Relaxed crystal structures

Nb3SbS6 (R-3m), relaxed in r2SCAN+rVV10:
{"group": "R-3m", "cell": {"a": 3.349, "c": 60.429}, "sites": [["Nb", "3a", 0, 0, 0], ["Nb", "6c", 0, 0, 0.432], ["Sb", "3b", 0, 0, 0.5], ["S", "6c", 0, 0, 0.2089], ["S", "6c", 0, 0, 0.2601], ["S", "6c", 0, 0, 0.3588]]}

Nb3SbS6 (P6322), relaxed in r2SCAN+rVV10:
{"group": "P6_322", "cell": {"a": 5.795, "c": 13.8}, "sites": [["Nb", "2a", 0, 0, 0], ["Nb", "4f", "1/3", "2/3", 0.9995], ["Sb", "2c", "1/3", "2/3", 0.25], ["S", "12i", 0.3327, 0.0043, 0.1138]]}

Nb3SbS6 (P63/mcm), relaxed in r2SCAN+rVV10:
{"group": "P6_3/mcm", "cell": {"a": 5.792, "c": 13.807}, "sites": [["Nb", "2a", 0, 0, 0.25], ["Nb", "4c", "1/3", "2/3", 0.25], ["Sb", "2b", 0, 0, 0], ["S", "12k", 0.3387, 0, 0.1361]]}

Nb3SbS6 (P63/mcm), relaxed in r2SCAN+rVV10:
{"group": "P6_3/mcm", "cell": {"a": 5.803, "c": 13.62}, "sites": [["Nb", "6g", 0.6688, 0, 0.25], ["Sb", "2b", 0, 0, 0], ["S", "12k", 0.3341, 0, 0.1342]]}

Nb3SbS6 (R3m), relaxed in r2SCAN+rVV10:
{"group": "R3m", "cell": {"a": 6.703, "c": 127.742}, "sites": [["Nb", "3a", 0, 0, 0.0267], ["Nb", "3a", 0, 0, 0.0801], ["Nb", "3a", 0, 0, 0.1333], ["Nb", "3a", 0, 0, 0.9733], ["Nb", "3a", 0, 0, 0.9199], ["Nb", "3a", 0, 0, 0.8663], ["Nb", "9b", 0.494, 0.506, 0.0267], ["Nb", "9b", 0.5061, 0.4939, 0.0801], ["Nb", "9b", 0.4941, 0.5059, 0.1334], ["Nb", "9b", 0.5061, 0.4939, 0.9733], ["Nb", "9b", 0.4939, 0.5061, 0.92], ["Nb", "9b", 0.5062, 0.4938, 0.8668], ["Sb", "3a", 0, 0, 0.0001], ["Sb", "3a", 0, 0, 0.0534], ["Sb", "3a", 0, 0, 0.1068], ["Sb", "3a", 0, 0, 0.9468], ["Sb", "3a", 0, 0, 0.8934], ["Sb", "9b", 0.8527, 0.1473, 0.1664], ["S", "9b", 0.8353, 0.1647, 0.1452], ["S", "9b", 0.8296, 0.1704, 0.1212], ["S", "9b", 0.1691, 0.8309, 0.0922], ["S", "9b", 0.1691, 0.8309, 0.068], ["S", "9b", 0.831, 0.169, 0.0388], ["S", "9b", 0.8308, 0.1692, 0.0146], ["S", "9b", 0.169, 0.831, 0.9854], ["S", "9b", 0.1693, 0.8307, 0.9613], ["S", "9b", 0.8311, 0.1689, 0.932], ["S", "9b", 0.8306, 0.1694, 0.9079], ["S", "9b", 0.1682, 0.8318, 0.8787], ["S", "9b", 0.1706, 0.8294, 0.8547], ["S", "3a", 0, 0, 0.4793], ["S", "3a", 0, 0, 0.4542], ["S", "3a", 0, 0, 0.7592], ["S", "3a", 0, 0, 0.7343], ["S", "3a", 0, 0, 0.3725], ["S", "3a", 0, 0, 0.3475], ["S", "3a", 0, 0, 0.6525], ["S", "3a", 0, 0, 0.6275], ["S", "3a", 0, 0, 0.2658], ["S", "3a", 0, 0, 0.2408], ["S", "3a", 0, 0, 0.546], ["S", "3a", 0, 0, 0.5208]]}

Nb3SbS6 (P-6m2), relaxed in r2SCAN+rVV10:
{"group": "P-6m2", "cell": {"a": 10.011, "c": 8.472}, "sites": [["Nb", "1a", 0, 0, 0], ["Nb", "1c", "1/3", "2/3", 0], ["Nb", "1e", "2/3", "1/3", 0], ["Nb", "6l", 0.3429, 0.0061, 0], ["Sb", "3k", 0.0976, 0.9024, 0.5], ["S", "6n", 0.1108, 0.8892, 0.1776], ["S", "6n", 0.4441, 0.5559, 0.186], ["S", "6n", 0.7772, 0.2228, 0.1867]]}

Nb3SbS6 (Cm), relaxed in r2SCAN+rVV10:
{"group": "Cm", "cell": {"a": 17.399, "b": 10.046, "c": 15.456, "beta": 97.37}, "sites": [["Nb", "2a", 0.0248, 0, 0.2235], ["Nb", "2a", 0.3588, 0, 0.2288], ["Nb", "2a", 0.692, 0, 0.2291], ["Nb", "4b", 0.0262, 0.3351, 0.2276], ["Nb", "4b", 0.357, 0.3339, 0.2272], ["Nb", "4b", 0.6923, 0.3309, 0.2275], ["Nb", "2a", 0.9726, 0, 0.7794], ["Nb", "2a", 0.308, 0, 0.7762], ["Nb", "2a", 0.6397, 0, 0.7766], ["Nb", "4b", 0.9733, 0.335, 0.7766], ["Nb", "4b", 0.3075, 0.3322, 0.7769], ["Nb", "4b", 0.6416, 0.3308, 0.7802], ["Sb", "2a", -0.0003, 0, 0.0035], ["Sb", "2a", 0.3328, 0, 0.0006], ["Sb", "2a", 0.6661, 0, 0.004], ["Sb", "2a", 0.1525, 0, 0.5016], ["Sb", "4b", 0.0065, 0.1459, 0.5008], ["S", "2a", 0.1276, 0, 0.1244], ["S", "2a", 0.4591, 0, 0.1258], ["S", "2a", 0.7919, 0, 0.1249], ["S", "4b", 0.1242, 0.3321, 0.1254], ["S", "4b", 0.4564, 0.3288, 0.1244], ["S", "4b", 0.7909, 0.3322, 0.1255], ["S", "2a", 0.1455, 0, 0.3246], ["S", "2a", 0.4816, 0, 0.3289], ["S", "2a", 0.8147, 0, 0.329], ["S", "4b", 0.1479, 0.3332, 0.3294], ["S", "4b", 0.4815, 0.3363, 0.3245], ["S", "4b", 0.8144, 0.3327, 0.3286], ["S", "2a", 0.8718, 0, 0.8804], ["S", "2a", 0.5395, 0, 0.8793], ["S", "2a", 0.2073, 0, 0.8805], ["S", "4b", 0.8753, 0.3316, 0.8793], ["S", "4b", 0.5412, 0.3299, 0.8804], ["S", "4b", 0.209, 0.3336, 0.8803], ["S", "2a", 0.8515, 0, 0.6772], ["S", "2a", 0.5178, 0, 0.6753], ["S", "2a", 0.1829, 0, 0.6804], ["S", "4b", 0.8512, 0.3333, 0.6755], ["S", "4b", 0.5195, 0.3361, 0.6802], ["S", "4b", 0.1845, 0.3328, 0.6771]]}

Nb3SbS6 (Amm2), relaxed in r2SCAN+rVV10:
{"group": "Amm2", "cell": {"a": 21.931, "b": 6.695, "c": 11.616}, "sites": [["Nb", "2a", 0, 0, 0], ["Nb", "2a", 0, 0, 0.5063], ["Nb", "4d", 0, 0.2595, 0.2467], ["Nb", "4c", 0.3113, 0, -0.0107], ["Nb", "4c", 0.3115, 0, 0.4901], ["Nb", "8f", 0.3106, 0.2481, 0.2507], ["Sb", "4c", 0.1543, 0, 0.0002], ["Sb", "4e", 0.5, 0.2062, 0.1176], ["S", "4c", 0.0704, 0, 0.1692], ["S", "4c", 0.0729, 0, 0.6665], ["S", "8f", 0.0703, 0.2459, 0.4152], ["S", "4c", 0.238, 0, 0.8248], ["S", "4c", 0.2387, 0, 0.3291], ["S", "8f", 0.2414, 0.2524, 0.08], ["S", "4c", 0.3826, 0, 0.8276], ["S", "4c", 0.3832, 0, 0.3292], ["S", "8f", 0.3795, 0.2446, 0.0794]]}

Nb3SbS6 (P-62m), relaxed in r2SCAN+rVV10:
{"group": "P-62m", "cell": {"a": 5.77, "c": 7.039}, "sites": [["Nb", "1a", 0, 0, 0], ["Nb", "2c", "1/3", "2/3", 0], ["Sb", "1b", 0, 0, 0.5], ["S", "6i", 0.3365, 0, 0.2238]]}

Nb3SbS6 (P-6m2), relaxed in r2SCAN+rVV10:
{"group": "P-6m2", "cell": {"a": 6.7, "c": 42.729}, "sites": [["Nb", "2g", 0, 0, 0.0814], ["Nb", "2g", 0, 0, 0.2408], ["Nb", "2g", 0, 0, 0.4001], ["Nb", "6n", 0.4938, 0.5062, 0.0812], ["Nb", "6n", 0.506, 0.494, 0.2409], ["Nb", "6n", 0.4941, 0.5059, 0.4005], ["Sb", "1a", 0, 0, 0], ["Sb", "2g", 0, 0, 0.1611], ["Sb", "2g", 0, 0, 0.321], ["Sb", "3k", 0.8535, 0.1465, 0.5], ["S", "6n", 0.8351, 0.1649, 0.4359], ["S", "6n", 0.8295, 0.1705, 0.364], ["S", "6n", 0.1689, 0.8311, 0.2769], ["S", "6n", 0.1692, 0.8308, 0.2048], ["S", "6n", 0.8308, 0.1692, 0.1173], ["S", "6n", 0.832, 0.168, 0.0451], ["S", "2h", "1/3", "2/3", 0.4381], ["S", "2h", "1/3", "2/3", 0.363], ["S", "2i", "2/3", "1/3", 0.2782], ["S", "2i", "2/3", "1/3", 0.2035], ["S", "2h", "1/3", "2/3", 0.1186], ["S", "2h", "1/3", "2/3", 0.0438]]}

Nb4SbS8 (Pmma), relaxed in r2SCAN+rVV10:
{"group": "Pmma", "cell": {"a": 13.64, "b": 6.703, "c": 5.809}, "sites": [["Sb", "2a", 0, 0, 0], ["Nb", "2e", 0.25, 0, 0.005], ["Nb", "2f", 0.25, 0.5, 0.0177], ["Nb", "4k", 0.25, 0.255, 0.497], ["S", "4i", 0.1355, 0, 0.3427], ["S", "4j", 0.1336, 0.5, 0.3382], ["S", "8l", 0.1373, 0.2545, 0.8351]]}

Nb3SbS6 (P-1), relaxed in r2SCAN+rVV10:
{"group": "P-1", "cell": {"a": 6.704, "b": 8.823, "c": 14.764, "alpha": 97.4, "beta": 99.53, "gamma": 100.75}, "sites": [["Nb", "2i", 0.0044, 0.2811, 0.2943], ["Nb", "2i", 0.1603, 0.9415, 0.291], ["Nb", "2i", 0.1603, 0.3879, 0.7075], ["Nb", "2i", 0.3165, 0.6092, 0.2914], ["Nb", "2i", 0.3416, 0.0607, 0.706], ["Nb", "2i", 0.4832, 0.274, 0.2965], ["Sb", "2i", 0.3408, 0.8524, 0.985], ["Sb", "2i", 0.36, 0.3589, 0.0161], ["S", "2i", 0, 0.4659, 0.1806], ["S", "2i", 0.0695, 0.1372, 0.6008], ["S", "2i", 0.0984, 0.5297, 0.4023], ["S", "2i", 0.1687, 0.1981, 0.8176], ["S", "2i", 0.1682, 0.1343, 0.1825], ["S", "2i", 0.2363, 0.8049, 0.6018], ["S", "2i", 0.2599, 0.1901, 0.4025], ["S", "2i", 0.3279, 0.8585, 0.8102], ["S", "2i", 0.3387, 0.8022, 0.1822], ["S", "2i", 0.4041, 0.4696, 0.6035], ["S", "2i", 0.4286, 0.8598, 0.3991], ["S", "2i", 0.4951, 0.5327, 0.8112]]}
